Relaxed point defects in GaInAs2 (F-43m)

Each is one defect in a periodic cell, named by the atoms that it adds and removes. Nearby atoms may have rearranged, and its site needn't be the most stable one. Unless it was free, the lattice is the bulk crystal's, which may come from another functional.

One As vacancy (As31Ga16In16, charge -3), relaxed in r2SCAN:
63
Lattice="0 11.7924 0 -11.7924 0 0 0 0 11.7924" pbc="T T T"
As -8.797 2.958 0.036
As -2.739 3.081 0.024
As -5.866 5.886 0.009
As -2.947 8.806 0.119
As -0.274 5.511 0.386
Ga -10.463 1.58 1.293
In -4.35 1.537 1.374
In -10.419 7.258 1.396
Ga -7.376 4.419 1.475
Ga -4.343 7.303 1.55
In -7.431 10.334 1.469
Ga -1.497 10.309 1.477
In -0.145 3.42 2.467
As -2.746 5.876 2.813
As -8.934 0.219 2.856
As -5.967 2.974 2.922
As -8.794 5.861 2.936
As -0.118 8.835 2.935
As -5.78 8.872 2.917
As -2.983 11.689 2.929
In -1.506 1.699 4.199
Ga -7.429 1.552 4.344
Ga -10.464 4.602 4.304
In -4.353 4.525 4.36
In -7.359 7.443 4.406
Ga -1.574 7.375 4.378
In -10.348 10.385 4.367
Ga -4.445 10.354 4.378
As -8.932 3.039 5.675
As -0.086 0.117 5.782
As -2.983 8.894 5.771
As -5.952 0.042 5.853
As -5.909 5.921 5.902
As -0.046 6.001 5.94
As -2.986 2.968 5.999
As -8.899 8.879 5.995
In -10.344 1.531 7.303
Ga -4.447 1.519 7.335
Ga -7.413 10.342 7.346
In -1.461 10.356 7.333
In -7.431 4.424 7.353
Ga -1.496 4.418 7.375
Ga -10.354 7.408 7.408
In -4.397 7.392 7.392
As -2.984 0.125 8.795
As -5.779 2.98 8.819
As -6.041 8.854 8.837
As -8.897 11.695 8.81
As -0.118 2.962 8.852
As -2.943 5.778 8.881
As -8.896 6.009 8.872
As -11.748 8.802 8.887
In -7.358 1.491 10.247
Ga -1.571 1.516 10.312
Ga -7.383 7.361 10.325
Ga -10.352 10.28 10.28
In -4.398 10.3 10.3
Ga -4.339 4.351 10.387
In -10.421 4.5 10.431
In -1.406 7.21 10.479
As -8.894 8.815 11.676
As -0.044 11.745 11.686
As -5.909 11.79 11.771

One As vacancy (As31Ga16In16, charge +1), relaxed in r2SCAN:
63
Lattice="0 11.7924 0 -11.7924 0 0 0 0 11.7924" pbc="T T T"
As -5.901 5.894 0.002
As -8.841 2.953 0.108
As -2.957 8.836 0.12
Ga -10.314 1.48 1.463
In -4.399 1.506 1.493
Ga -7.381 4.414 1.481
In -1.508 4.414 1.501
In -10.287 7.394 1.494
Ga -4.425 7.372 1.492
In -7.38 10.285 1.502
Ga -1.48 10.312 1.475
As -8.84 0.127 2.944
As -11.668 2.954 2.944
As -6.008 3.001 2.994
As -8.791 5.787 2.997
As -3.014 6.002 3.006
As -5.794 8.779 3.009
As -0.124 8.837 2.953
As -2.956 11.669 2.952
Ga -7.362 1.48 4.409
In -1.499 1.505 4.397
Ga -10.314 4.431 4.409
Ga -1.496 7.368 4.416
In -10.287 10.294 4.397
Ga -4.425 10.298 4.416
In -4.617 4.602 4.608
In -7.187 7.171 4.615
As -8.781 3.013 5.754
As -3.011 8.783 5.783
As -11.788 0.005 5.9
As -0.006 5.894 5.894
As -5.901 11.787 5.894
As -3.004 3.002 6.003
As -8.79 8.789 6.003
In -7.2 4.595 7.189
In -4.609 7.187 7.192
In -10.274 1.519 7.366
Ga -4.421 1.482 7.358
Ga -1.487 4.414 7.372
Ga -10.312 7.375 7.358
Ga -7.38 10.307 7.374
In -1.508 10.287 7.374
As -2.951 0.129 8.833
As -5.766 3.015 8.775
As -0.112 2.954 8.833
As -3.001 5.786 8.787
As -8.779 6.029 8.775
As -11.667 8.843 8.833
As -6.008 8.794 8.788
As -8.84 11.681 8.834
In -7.372 1.517 10.272
Ga -1.468 1.482 10.305
In -10.277 4.421 10.271
Ga -4.419 4.432 10.308
Ga -7.363 7.376 10.308
In -1.497 7.392 10.285
Ga -10.314 10.326 10.306
In -4.4 10.297 10.285
As -2.95 2.955 11.659
As -8.84 8.845 11.66
As -5.905 0.006 11.785
As -11.787 5.889 11.785
As -0.005 11.79 11.79

One As vacancy (As31Ga16In16, charge -1), relaxed in r2SCAN:
63
Lattice="0 11.7924 0 -11.7924 0 0 0 0 11.7924" pbc="T T T"
As -5.905 5.887 0.001
As -8.85 2.945 0.121
As -2.954 8.84 0.103
Ga -10.317 1.478 1.48
In -4.412 1.538 1.513
Ga -7.382 4.411 1.507
In -1.488 4.433 1.484
In -10.256 7.383 1.512
Ga -4.417 7.379 1.491
In -7.359 10.305 1.485
Ga -1.479 10.315 1.474
As -8.827 0.125 2.945
As -11.669 2.966 2.945
As -2.985 5.994 2.975
As -5.804 8.804 2.981
As -0.109 8.84 2.95
As -2.955 11.684 2.95
As -5.999 3.04 3.056
As -8.755 5.793 3.055
In -1.519 1.538 4.407
Ga -1.5 7.376 4.408
In -10.254 10.276 4.408
Ga -4.42 10.293 4.409
Ga -7.4 1.505 4.452
Ga -10.287 4.392 4.452
In -4.684 4.809 4.665
In -6.99 7.101 4.671
As -8.791 3.001 5.838
As -2.997 8.798 5.794
As -11.791 0.003 5.875
As -0.006 5.891 5.9
As -5.903 11.788 5.902
As -3.068 3.046 5.988
As -8.749 8.725 5.989
In -4.685 7.106 7.006
In -7.078 4.72 7.089
In -1.495 10.3 7.348
In -10.291 1.502 7.358
Ga -4.452 1.507 7.397
Ga -1.514 4.413 7.37
Ga -10.288 7.341 7.398
Ga -7.381 10.28 7.37
As -6 8.734 8.749
As -2.947 0.122 8.82
As -0.127 2.947 8.838
As -5.838 2.995 8.796
As -3.059 5.793 8.751
As -8.8 5.957 8.798
As -11.673 8.847 8.82
As -8.846 11.666 8.84
In -7.365 1.5 10.288
Ga -1.485 1.48 10.307
In -10.295 4.428 10.288
Ga -4.453 4.391 10.285
Ga -7.401 7.341 10.286
In -1.516 7.383 10.252
Ga -10.315 10.309 10.308
In -4.411 10.278 10.25
As -2.948 2.964 11.665
As -8.828 8.847 11.665
As -5.88 0.004 11.786
As -11.79 5.913 11.786
As -0.004 11.791 11.788

One As vacancy (As31Ga16In16, charge -2, atomic moments summing to 0.6 μB), loosely relaxed in r2SCAN:
63
Lattice="0 11.7924 0 -11.7924 0 0 0 0 11.7924" pbc="T T T"
As -8.798 2.986 0.027
As -2.731 3.067 0.022
As -5.88 5.89 0.007
As -2.95 8.825 0.116
As -0.329 5.525 0.372
Ga -10.364 1.574 1.307
In -4.358 1.528 1.382
In -10.445 7.269 1.385
Ga -7.362 4.412 1.48
Ga -4.335 7.296 1.517
In -7.417 10.312 1.464
Ga -1.504 10.316 1.493
In -0.26 3.464 2.421
As -2.733 5.873 2.825
As -8.916 0.201 2.876
As -5.966 2.968 2.929
As -8.8 5.863 2.908
As -5.77 8.846 2.921
As -0.117 8.846 2.937
As -2.996 11.68 2.933
In -1.539 1.693 4.212
Ga -10.365 4.585 4.327
Ga -7.408 1.54 4.353
In -4.359 4.516 4.369
In -7.371 7.446 4.415
Ga -1.548 7.378 4.38
Ga -4.453 10.344 4.389
In -10.354 10.381 4.378
As -8.915 3.016 5.695
As -0.092 0.12 5.777
As -2.982 8.88 5.767
As -5.952 0.034 5.861
As -5.917 5.922 5.897
As -0.044 5.956 5.915
As -3 2.966 6.013
As -8.897 8.888 5.996
In -10.353 1.516 7.31
Ga -4.454 1.506 7.345
Ga -7.403 10.339 7.349
In -1.471 10.361 7.328
In -7.417 4.433 7.374
Ga -1.506 4.404 7.374
Ga -10.336 7.406 7.39
In -4.404 7.396 7.386
As -2.984 0.127 8.807
As -5.768 2.977 8.842
As -0.119 2.959 8.842
As -6.04 8.855 8.833
As -8.894 11.693 8.802
As -2.949 5.783 8.866
As -8.901 6.015 8.873
As -11.739 8.817 8.871
In -7.366 1.482 10.241
Ga -1.546 1.512 10.308
Ga -7.381 7.37 10.316
Ga -10.334 10.297 10.281
In -4.406 10.303 10.294
Ga -4.335 4.382 10.395
In -10.446 4.511 10.419
In -1.43 7.247 10.444
As -8.9 8.814 11.672
As -0.04 11.772 11.731
As -5.916 -0.001 11.77

One Ga vacancy (As32Ga15In16, charge -3), relaxed in r2SCAN:
63
Lattice="0 11.7924 0 -11.7924 0 0 0 0 11.7924" pbc="T T T"
As -11.758 0.034 0.014
As -5.927 5.865 0.022
As -2.975 8.817 0.112
As -9.02 2.772 0.344
Ga -7.458 4.333 1.43
Ga -1.45 10.342 1.372
In -4.412 1.487 1.475
In -10.305 7.38 1.475
Ga -4.439 7.353 1.461
In -1.403 4.374 1.557
In -7.418 10.389 1.556
As -8.905 0.294 2.819
As -11.497 2.887 2.819
As -2.937 6.024 2.933
As -5.768 8.856 2.933
As -0.094 8.895 2.931
As -2.896 11.698 2.93
As -6.018 2.945 2.963
As -8.846 5.774 2.963
In -1.383 1.602 4.324
In -10.19 10.408 4.324
Ga -7.402 1.393 4.387
Ga -10.397 4.389 4.386
In -4.396 4.413 4.403
In -7.378 7.395 4.403
Ga -1.447 7.402 4.387
Ga -4.388 10.344 4.387
As -11.766 0.026 5.838
As -8.836 2.956 5.762
As -2.933 8.858 5.763
As -5.898 5.894 5.893
As -0.011 5.902 5.907
As -5.889 11.78 5.907
As -2.937 2.933 6.012
As -8.859 8.855 6.012
In -1.445 10.348 7.335
In -10.302 1.49 7.374
Ga -4.435 1.479 7.37
In -7.385 4.407 7.388
Ga -1.467 4.394 7.397
Ga -10.313 7.357 7.369
In -4.407 7.385 7.369
Ga -7.398 10.325 7.398
As -2.962 0.113 8.808
As -11.679 8.83 8.808
As -5.803 2.925 8.872
As -0.107 2.936 8.886
As -2.961 5.765 8.854
As -8.868 5.989 8.871
As -6.028 8.831 8.855
As -8.856 11.686 8.885
Ga -1.455 1.379 10.334
Ga -4.422 4.39 10.341
Ga -7.403 7.369 10.341
In -1.473 7.375 10.305
Ga -10.412 10.338 10.333
In -4.418 10.319 10.305
In -7.47 1.572 10.419
In -10.221 4.322 10.419
As -2.905 2.944 11.683
As -8.849 8.887 11.682
As -5.909 0.005 11.781
As -11.787 5.884 11.781

One Ga vacancy (As32Ga15In16, charge -2, atomic moments summing to 0.6 μB), relaxed in r2SCAN:
63
Lattice="0 11.7924 0 -11.7924 0 0 0 0 11.7924" pbc="T T T"
As -11.763 0.029 0.014
As -5.933 5.859 0.016
As -2.979 8.813 0.111
As -9.043 2.749 0.393
Ga -7.459 4.332 1.429
Ga -4.445 7.347 1.446
Ga -1.453 10.339 1.365
In -4.405 1.492 1.485
In -1.402 4.374 1.5
In -10.3 7.387 1.485
In -7.418 10.39 1.5
As -8.889 0.283 2.858
As -11.509 2.903 2.858
As -2.924 6.016 2.931
As -5.776 8.868 2.931
As -0.101 8.895 2.926
As -2.896 11.692 2.925
As -6.008 2.959 2.96
As -8.833 5.783 2.96
In -1.393 1.569 4.339
In -10.223 10.398 4.339
Ga -7.391 1.444 4.399
Ga -10.348 4.401 4.399
In -4.391 4.418 4.405
In -7.374 7.4 4.405
Ga -1.443 7.402 4.385
Ga -4.39 10.349 4.384
As -8.825 2.967 5.787
As -2.939 8.854 5.757
As -11.77 0.022 5.858
As -5.89 5.902 5.894
As -0.012 5.893 5.898
As -5.899 11.78 5.898
As -2.933 2.937 6.011
As -8.855 8.859 6.011
In -1.457 10.335 7.337
In -10.3 1.492 7.379
Ga -4.441 1.479 7.364
In -7.37 4.422 7.401
Ga -1.461 4.392 7.397
Ga -10.313 7.351 7.364
In -4.403 7.39 7.373
Ga -7.4 10.332 7.396
As -2.969 0.11 8.802
As -11.682 8.823 8.802
As -5.802 2.924 8.876
As -0.106 2.93 8.891
As -2.958 5.759 8.854
As -8.869 5.99 8.876
As -6.033 8.834 8.854
As -8.861 11.686 8.891
Ga -1.456 1.369 10.325
Ga -4.424 4.389 10.339
Ga -7.403 7.368 10.339
In -1.474 7.37 10.297
Ga -10.423 10.336 10.324
In -4.422 10.318 10.297
In -7.489 1.581 10.415
In -10.211 4.302 10.415
As -2.907 2.93 11.672
As -8.862 8.885 11.672
As -5.903 0.027 11.778
As -11.764 5.888 11.777

One In vacancy (As32Ga16In15, charge -3), relaxed in r2SCAN:
63
Lattice="0 11.7924 0 -11.7924 0 0 0 0 11.7924" pbc="T T T"
As -0.016 11.773 0.014
As -8.833 2.957 0.107
As -2.96 8.829 0.072
Ga -10.308 1.48 1.475
In -4.39 1.486 1.497
Ga -7.347 4.442 1.464
In -1.478 4.432 1.466
In -10.303 7.399 1.496
Ga -4.417 7.371 1.471
In -7.358 10.311 1.466
Ga -1.513 10.277 1.49
As -8.842 0.108 2.953
As -11.681 2.947 2.952
As -6.001 2.966 2.967
As -8.822 5.788 2.966
As -2.958 5.998 2.956
As -5.792 8.83 2.954
As -0.155 8.815 2.983
As -2.974 11.634 2.984
Ga -7.36 1.475 4.43
In -1.495 1.468 4.427
Ga -10.313 4.429 4.431
In -10.322 10.293 4.428
In -4.514 4.524 4.518
In -7.264 7.274 4.518
Ga -1.598 7.421 4.517
Ga -4.37 10.19 4.516
As -8.809 2.979 5.792
As -0.03 5.883 5.91
As -5.907 11.758 5.911
As -0.027 11.762 5.93
As -2.96 2.962 6.008
As -3.221 8.568 6.014
As -8.826 8.828 6.006
As -5.563 6.226 6.132
In -7.219 4.57 7.219
In -1.6 10.189 7.284
In -10.301 1.488 7.37
Ga -4.415 1.472 7.373
Ga -10.315 7.373 7.372
Ga -1.554 4.46 7.465
Ga -7.329 10.234 7.464
As -3.112 5.948 8.632
As -5.838 8.678 8.629
As -2.948 0.079 8.833
As -5.767 2.995 8.806
As -8.792 6.023 8.807
As -11.708 8.84 8.832
As -0.114 2.942 8.851
As -8.847 11.673 8.85
Ga -4.313 4.49 10.216
In -1.554 7.289 10.219
Ga -7.295 7.478 10.215
In -4.5 10.234 10.219
In -7.344 1.505 10.275
Ga -1.488 1.456 10.299
In -10.283 4.446 10.275
Ga -10.333 10.3 10.299
As -2.941 2.949 11.661
As -5.878 5.911 11.744
As -8.84 8.847 11.66
As -5.871 0.009 11.777
As -11.78 5.918 11.776

One In vacancy (As32Ga16In15, charge -2, atomic moments summing to 0.6 μB), relaxed in r2SCAN:
63
Lattice="0 11.7924 0 -11.7924 0 0 0 0 11.7924" pbc="T T T"
As -0.015 11.773 0.011
As -8.827 2.962 0.126
As -2.968 8.821 0.068
Ga -10.306 1.482 1.48
In -4.392 1.486 1.498
In -1.469 4.424 1.462
Ga -7.338 4.451 1.479
In -10.303 7.398 1.498
Ga -4.427 7.36 1.459
In -7.365 10.321 1.462
Ga -1.51 10.281 1.48
As -2.939 6.015 2.938
As -5.774 8.849 2.937
As -8.835 0.12 2.957
As -11.669 2.954 2.955
As -5.993 2.982 2.99
As -8.806 5.796 2.99
As -0.154 8.819 2.974
As -2.971 11.635 2.974
Ga -7.35 1.479 4.446
In -1.482 1.462 4.413
Ga -10.309 4.438 4.444
In -10.327 10.307 4.414
In -4.418 4.51 4.508
In -7.277 7.371 4.509
Ga -1.584 7.427 4.512
Ga -4.361 10.202 4.512
As -8.795 2.994 5.798
As -0.034 5.881 5.911
As -5.907 11.753 5.911
As -0.029 11.76 5.927
As -2.942 2.938 6.017
As -3.233 8.555 5.995
As -8.85 8.847 6.017
As -5.583 6.205 6.101
In -7.228 4.561 7.281
In -1.604 10.185 7.281
In -10.3 1.489 7.369
Ga -4.424 1.462 7.369
Ga -10.326 7.365 7.369
Ga -1.544 4.449 7.462
Ga -7.34 10.244 7.463
As -3.132 5.916 8.626
As -5.872 8.657 8.626
As -2.951 0.076 8.823
As -5.767 2.976 8.817
As -8.812 6.022 8.817
As -11.714 8.837 8.823
As -0.113 2.938 8.856
As -8.851 11.676 8.857
Ga -4.326 4.468 10.225
In -1.565 7.308 10.205
Ga -7.319 7.463 10.226
In -4.482 10.224 10.205
In -7.355 1.505 10.288
Ga -1.485 1.451 10.299
In -10.284 4.435 10.287
Ga -10.338 10.303 10.299
As -2.939 2.942 11.663
As -5.885 5.903 11.74
As -8.846 8.849 11.663
As -5.87 -0.001 11.765
As -11.79 5.919 11.764

One interstitial As atom (As33Ga16In16, charge +1), loosely relaxed in r2SCAN:
65
Lattice="0 11.7924 0 -11.7924 0 0 0 0 11.7924" pbc="T T T"
As -11.764 5.903 0.002
As -0.016 11.771 0.02
As -8.899 2.871 0.089
As -2.97 8.822 0.209
As -5.012 5.411 1.257
Ga -10.353 1.444 1.507
In -4.377 1.495 1.473
In -1.462 4.44 1.478
In -10.32 7.404 1.49
Ga -1.476 10.316 1.524
In -7.358 10.375 1.474
Ga -7.545 4.287 1.572
Ga -4.294 7.628 1.935
As -11.679 2.951 2.949
As -8.83 0.141 2.957
As -5.975 2.933 2.998
As -8.871 5.802 2.973
As -0.073 8.88 2.983
As -2.939 11.695 2.974
As -2.746 6.052 3.127
As -5.845 8.998 3.118
In -1.444 1.476 4.431
Ga -10.326 4.409 4.432
In -10.255 10.333 4.437
Ga -7.386 1.486 4.461
In -4.327 4.417 4.464
In -7.389 7.374 4.463
Ga -4.385 10.383 4.498
Ga -1.328 7.437 4.55
As -8.858 2.954 5.789
As -2.908 8.872 5.807
As -5.863 5.897 5.887
As -11.769 11.781 5.911
As -5.898 11.783 5.917
As -2.915 2.903 6.049
As -11.759 5.883 5.953
As -8.859 8.833 6.056
Ga -4.388 1.374 7.336
In -7.36 4.417 7.341
In -10.307 1.481 7.39
Ga -1.462 4.391 7.402
Ga -10.353 7.375 7.397
In -4.394 7.392 7.361
Ga -7.388 10.317 7.392
In -1.442 10.311 7.413
As -5.8 2.802 8.691
As -2.956 5.772 8.832
As -8.874 6.008 8.779
As -5.986 8.861 8.836
As -2.926 0.084 8.867
As -0.111 2.927 8.867
As -11.702 8.818 8.897
As -8.869 11.655 8.861
Ga -4.392 4.195 10.075
Ga -7.522 7.496 10.187
Ga -1.469 1.449 10.332
In -7.366 1.45 10.284
In -10.307 4.422 10.289
Ga -10.34 10.309 10.337
In -4.388 10.288 10.348
In -1.524 7.354 10.365
As -6.351 5.483 11.136
As -2.925 2.952 11.655
As -8.846 8.883 11.708
As -5.863 0.022 11.787

One interstitial As atom (As33Ga16In16, charge +3), relaxed in r2SCAN:
65
Lattice="0 11.7924 0 -11.7924 0 0 0 0 11.7924" pbc="T T T"
As -8.879 2.913 0.091
As -2.948 8.843 0.107
Ga -7.39 4.406 1.334
In -4.264 1.39 1.389
Ga -4.416 7.379 1.443
In -10.394 7.52 1.391
Ga -10.338 1.456 1.46
In -1.47 4.435 1.465
In -7.359 10.323 1.467
Ga -1.486 10.305 1.47
As -8.867 0.087 2.91
As -11.705 2.929 2.91
As -6 2.894 2.923
As -8.893 5.792 2.924
As -2.924 6.053 2.906
As -5.742 8.868 2.907
As -0.131 8.868 2.975
As -2.92 11.658 2.979
Ga -7.381 1.318 4.414
In -1.472 1.493 4.415
Ga -10.47 4.414 4.414
In -4.226 4.406 4.401
Ga -1.479 7.375 4.414
In -7.385 7.558 4.402
In -10.298 10.314 4.415
Ga -4.419 10.312 4.414
As -7.332 4.446 4.457
As -2.932 8.86 5.75
As -8.89 2.904 5.792
As -11.771 0.017 5.872
As -5.901 5.887 5.919
As -0.047 5.905 5.916
As -5.888 11.744 5.916
As -2.93 2.905 6.052
As -8.884 8.859 6.051
Ga -4.423 1.442 7.376
Ga -1.486 4.405 7.381
Ga -10.352 7.375 7.376
Ga -7.385 10.302 7.381
In -1.464 10.332 7.368
In -10.394 1.391 7.523
In -4.303 7.484 7.47
In -7.394 4.403 7.568
As -2.942 0.113 8.837
As -2.944 5.765 8.85
As -6.025 8.844 8.847
As -11.681 8.855 8.836
As -5.747 2.909 8.868
As -0.135 2.977 8.876
As -8.886 6.05 8.868
As -8.812 11.652 8.88
In -7.37 1.481 10.321
Ga -1.485 1.465 10.313
In -10.311 4.421 10.319
Ga -4.423 4.419 10.31
Ga -7.373 7.373 10.31
In -1.478 7.395 10.302
Ga -10.328 10.308 10.316
In -4.399 10.312 10.302
As -2.922 2.987 11.652
As -8.806 8.871 11.653
As -5.882 0.008 11.789
As -11.782 5.91 11.788
As -5.887 5.906 11.762
As -0.016 11.778 11.787

One interstitial As atom (As33Ga16In16, charge -1), loosely relaxed in r2SCAN:
65
Lattice="0 11.7924 0 -11.7924 0 0 0 0 11.7924" pbc="T T T"
As -5.871 0.001 0.023
As -0.007 5.885 0.026
As -0.005 11.777 0.039
As -8.805 2.966 0.183
As -3.013 8.763 0.233
As -5.302 5.335 1.072
Ga -10.317 1.478 1.5
In -4.435 1.538 1.514
In -1.556 4.438 1.48
In -10.327 7.388 1.498
In -7.383 10.317 1.471
Ga -1.509 10.283 1.509
Ga -7.421 4.354 1.74
Ga -4.371 7.404 1.898
As -11.705 2.954 2.927
As -8.857 0.094 2.968
As -8.898 5.809 3.025
As -0.118 8.839 2.989
As -2.951 11.696 2.954
As -6.06 2.823 3.135
As -5.831 8.935 3.079
As -2.795 6.006 3.179
In -1.456 1.463 4.421
Ga -10.331 4.393 4.415
In -10.312 10.295 4.434
Ga -7.401 1.38 4.515
In -4.38 4.351 4.484
In -7.396 7.381 4.487
Ga -4.402 10.356 4.465
Ga -1.364 7.363 4.561
As -8.884 2.911 5.782
As -2.917 8.863 5.799
As -11.699 5.874 5.923
As -5.872 5.891 5.917
As -11.781 11.78 5.926
As -5.883 11.765 5.931
As -2.902 2.885 6.069
As -8.877 8.848 6.067
In -7.401 4.403 7.335
Ga -1.343 4.367 7.331
Ga -4.398 1.383 7.389
In -10.313 1.468 7.428
Ga -10.348 7.365 7.418
In -4.394 7.401 7.393
In -1.474 10.312 7.419
Ga -7.402 10.363 7.359
As -5.815 2.85 8.726
As -2.788 5.755 8.682
As -8.913 5.968 8.799
As -6.066 8.921 8.756
As -2.953 0.058 8.914
As -0.107 2.9 8.905
As -11.707 8.823 8.901
As -8.848 11.678 8.892
Ga -4.376 4.369 9.956
Ga -7.494 7.421 10.135
In -7.362 1.49 10.349
Ga -10.336 10.305 10.347
Ga -1.511 1.453 10.387
In -10.305 4.389 10.356
In -1.54 7.344 10.357
In -4.442 10.223 10.354
As -5.394 6.422 10.758
As -3.016 2.992 11.623
As -8.847 8.825 11.67

One interstitial As atom (As33Ga16In16, charge +2, atomic moments summing to 0.5 μB), loosely relaxed in r2SCAN:
65
Lattice="0 11.7924 0 -11.7924 0 0 0 0 11.7924" pbc="T T T"
As -0.019 11.772 0.013
As -8.898 2.892 0.096
As -2.963 8.826 0.13
Ga -7.398 4.392 1.316
In -4.257 1.381 1.362
In -10.413 7.537 1.361
Ga -10.349 1.443 1.5
In -1.455 4.418 1.48
Ga -4.434 7.356 1.468
In -7.373 10.337 1.48
Ga -1.497 10.294 1.489
As -8.868 0.089 2.949
As -5.97 2.821 2.908
As -11.703 2.923 2.949
As -8.973 5.821 2.907
As -2.923 6.033 2.918
As -5.757 8.869 2.917
As -0.142 8.851 2.982
As -2.941 11.65 2.98
As -7.106 4.691 4.144
Ga -7.396 1.382 4.449
In -1.476 1.462 4.427
Ga -10.411 4.395 4.449
In -4.205 4.378 4.423
Ga -1.482 7.357 4.437
In -7.412 7.588 4.422
In -10.327 10.316 4.429
Ga -4.433 10.31 4.437
As -8.846 2.946 5.795
As -2.93 8.862 5.763
As 0.001 0 5.907
As -5.858 5.933 5.929
As -0.044 5.885 5.931
As -5.905 11.747 5.931
As -2.923 2.88 6.08
As -8.91 8.867 6.08
Ga -4.443 1.436 7.402
In -10.32 1.472 7.396
Ga -1.481 4.395 7.408
Ga -10.355 7.347 7.402
Ga -7.397 10.311 7.408
In -1.472 10.319 7.389
In -7.376 4.415 7.456
In -4.308 7.485 7.471
As -2.952 0.103 8.855
As -5.771 2.93 8.86
As -0.114 2.939 8.855
As -2.955 5.763 8.858
As -8.861 6.02 8.86
As -11.688 8.839 8.855
As -6.029 8.838 8.859
As -8.853 11.677 8.856
In -7.386 1.478 10.299
Ga -1.465 1.458 10.305
In -10.313 4.404 10.3
Ga -4.425 4.402 10.312
Ga -7.389 7.366 10.312
In -1.493 7.38 10.316
Ga -10.334 10.326 10.305
In -4.408 10.297 10.317
As -2.902 2.979 11.644
As -8.812 8.89 11.644
As -5.896 0.005 11.779
As -11.785 5.894 11.78
As -5.895 5.896 11.766

One interstitial Ga atom (As32Ga17In16, charge +3), relaxed in r2SCAN:
65
Lattice="0 11.7924 0 -11.7924 0 0 0 0 11.7924" pbc="T T T"
As -5.87 0.049 0.045
As -11.742 5.92 0.045
As -8.892 2.902 0.078
As -2.948 8.845 0.101
Ga -7.403 4.387 1.324
Ga -10.349 1.445 1.449
In -4.254 1.454 1.437
Ga -4.418 7.376 1.428
In -10.331 7.532 1.438
In -1.464 4.428 1.461
In -7.364 10.331 1.463
Ga -1.488 10.301 1.472
As -8.891 0.073 2.908
As -11.72 2.904 2.908
As -6.058 2.939 2.945
As -2.932 6.044 2.888
As -5.75 8.859 2.889
As -8.848 5.73 2.952
As -0.131 8.867 2.983
As -2.921 11.657 2.985
Ga -7.405 1.32 4.394
In -1.471 1.473 4.438
Ga -10.473 4.388 4.395
In -4.247 4.432 4.41
Ga -1.484 7.36 4.403
In -7.36 7.545 4.414
In -10.322 10.321 4.438
Ga -4.433 10.307 4.402
Ga -7.308 4.475 4.475
As -8.857 2.935 5.74
As -2.932 8.86 5.742
As -11.754 0.041 5.925
As -5.88 5.912 5.914
As -0.047 5.889 5.903
As -5.904 11.745 5.902
As -2.951 2.906 6.038
As -8.888 8.843 6.039
Ga -4.437 1.441 7.363
Ga -1.5 4.404 7.373
Ga -10.352 7.357 7.364
Ga -7.385 10.29 7.373
In -1.472 10.323 7.376
In -10.343 1.444 7.531
In -7.373 4.42 7.538
In -4.3 7.485 7.467
As -2.961 0.11 8.829
As -11.684 8.833 8.83
As -5.76 2.905 8.855
As -0.143 2.981 8.874
As -2.933 5.769 8.861
As -8.889 6.033 8.855
As -6.019 8.854 8.857
As -8.806 11.646 8.877
In -7.363 1.472 10.326
Ga -1.493 1.454 10.3
In -10.322 4.428 10.324
Ga -4.431 4.42 10.296
Ga -7.371 7.362 10.295
In -1.454 7.377 10.331
Ga -10.338 10.299 10.302
In -4.417 10.337 10.328
As -2.921 2.993 11.639
As -8.796 8.872 11.639
As -5.895 5.897 11.758
As -0.024 11.768 11.777

One interstitial Ga atom (As32Ga17In16, charge +1), relaxed in r2SCAN:
65
Lattice="0 11.7924 0 -11.7924 0 0 0 0 11.7924" pbc="T T T"
As -0.003 5.897 0.003
As -0.076 0.08 0.075
As -8.844 2.949 0.122
As -5.811 5.814 0.082
As -2.949 8.845 0.122
Ga -10.317 1.502 1.502
In -4.412 1.485 1.483
Ga -7.384 4.389 1.508
In -1.478 4.417 1.478
In -10.32 7.37 1.49
Ga -4.392 7.371 1.504
In -7.358 10.33 1.487
Ga -1.505 10.304 1.505
As -8.843 0.12 2.947
As -11.682 2.948 2.946
As -8.845 5.776 2.948
As -2.947 6.004 2.947
As -5.776 8.845 2.945
As -0.121 8.845 2.95
As -6.009 2.944 2.954
As -2.95 11.68 2.952
Ga -7.383 1.498 4.397
In -1.483 1.486 4.412
Ga -10.316 4.392 4.392
In -4.413 4.415 4.414
In -7.369 7.37 4.401
Ga -1.503 7.37 4.392
In -10.321 10.321 4.403
Ga -4.397 10.305 4.395
As -5.826 0.068 5.829
As -8.842 2.951 5.775
As -0.08 5.815 5.813
As -2.945 8.846 5.774
As -11.79 0.01 5.889
As -5.89 5.901 5.89
As -2.953 2.945 6.011
As -8.85 8.839 6.007
Ga -10.441 7.25 7.253
Ga -7.263 10.429 7.261
In -10.318 1.495 7.368
Ga -4.396 1.5 7.385
In -7.358 4.41 7.358
Ga -1.507 4.389 7.386
In -4.401 7.37 7.368
In -1.486 10.329 7.358
As -2.946 0.119 8.843
As -0.12 2.948 8.845
As -5.776 2.951 8.843
As -2.948 5.776 8.845
As -8.844 6.001 8.845
As -11.685 8.844 8.843
As -8.848 11.681 8.848
Ga -8.853 8.81 8.86
As -6.007 8.838 8.851
In -7.37 1.496 10.318
Ga -1.503 1.502 10.316
In -10.322 4.407 10.323
Ga -4.391 4.392 10.317
In -1.49 7.371 10.319
In -4.404 10.323 10.322
Ga -7.253 7.247 10.444
Ga -10.432 10.43 10.432
As -2.946 2.948 11.684
As -8.842 8.844 11.686
As -5.891 0.01 11.791
